Relaxed point defects in IrAsSe (P213)

Each is one defect in a periodic cell, named by the atoms that it adds and removes. Nearby atoms may have rearranged, and its site needn't be the most stable one. Unless it was free, the lattice is the bulk crystal's, which may come from another functional.

One Se vacancy (As24Ir24Se23), relaxed in r2SCAN+rVV10:
71
Lattice="-5.9538 -5.9538 5.9538 -5.9538 5.9538 5.9538 5.9538 0 -23.8152" pbc="T T T"
Ir 2.945 -0.027 -20.8
Se 0.705 -2.266 -18.559
As 2.264 0.719 -18.566
Se 0.701 3.685 -18.551
Ir 0.028 0.035 -17.832
Se 3.68 -0.686 -17.17
As -0.673 -3.675 -17.123
As -0.71 2.272 -17.144
As 0.717 -0.724 -15.603
Ir -0.049 -2.925 -14.872
Ir 2.926 -0.04 -14.874
Ir -0.028 3.019 -14.899
Ir -2.99 -0.027 -14.847
Se -0.695 -5.244 -14.172
As -2.266 -2.262 -14.161
Se -0.683 0.701 -14.184
As -2.266 3.697 -14.176
Se 0.691 -2.271 -12.595
As -3.674 0.738 -12.582
As 2.269 0.707 -12.63
Ir -2.929 2.99 -11.957
Ir -2.94 -3.002 -11.932
Ir -5.911 0.042 -11.865
Ir 0.032 0.031 -11.876
As -0.704 -3.688 -11.187
Se -2.264 -0.691 -11.198
As -0.728 2.26 -11.19
Se -3.681 -3.663 -9.631
As -5.216 -0.672 -9.626
As 0.724 -0.711 -9.642
Ir -0.025 -2.946 -8.957
Ir -0.046 2.989 -8.981
Ir -2.963 -0.049 -8.878
As -2.451 3.506 -8.405
As -2.255 -2.269 -8.218
Se -0.684 0.687 -8.225
As -3.693 0.716 -6.678
Se -5.26 -2.275 -6.638
Ir -2.947 -2.993 -5.986
Ir -2.968 2.928 -6.002
Ir -5.924 0.032 -5.921
Ir 0.036 0.028 -5.921
Se -2.279 -0.688 -5.253
As -0.725 2.268 -5.254
Se -3.672 -3.673 -3.678
As -5.25 -0.722 -3.683
Se -3.671 2.278 -3.672
Ir -3.005 -0.03 -2.942
As -2.264 -2.266 -2.265
Se -6.667 0.675 -2.278
Se -0.694 0.699 -2.272
As -2.263 3.69 -2.264
Se -5.279 -2.28 -0.714
As -3.687 0.713 -0.708
Se -5.247 3.673 -0.692
Ir -2.95 -3.005 -0.025
Ir -5.927 0.027 0.026
Ir -2.933 2.949 -0.022
Se -8.232 -0.713 0.671
Se -2.274 -0.694 0.702
As -6.662 2.266 0.712
Se -3.683 -3.681 2.286
As -5.247 -0.711 2.262
Se -3.664 2.273 2.277
As -5.237 5.247 2.272
Ir -5.985 -2.949 2.947
Ir -8.952 -0.028 2.998
Ir -5.974 3.008 2.954
Se -6.649 0.701 3.673
As -9.638 0.713 5.24
Se -8.228 -0.692 6.652
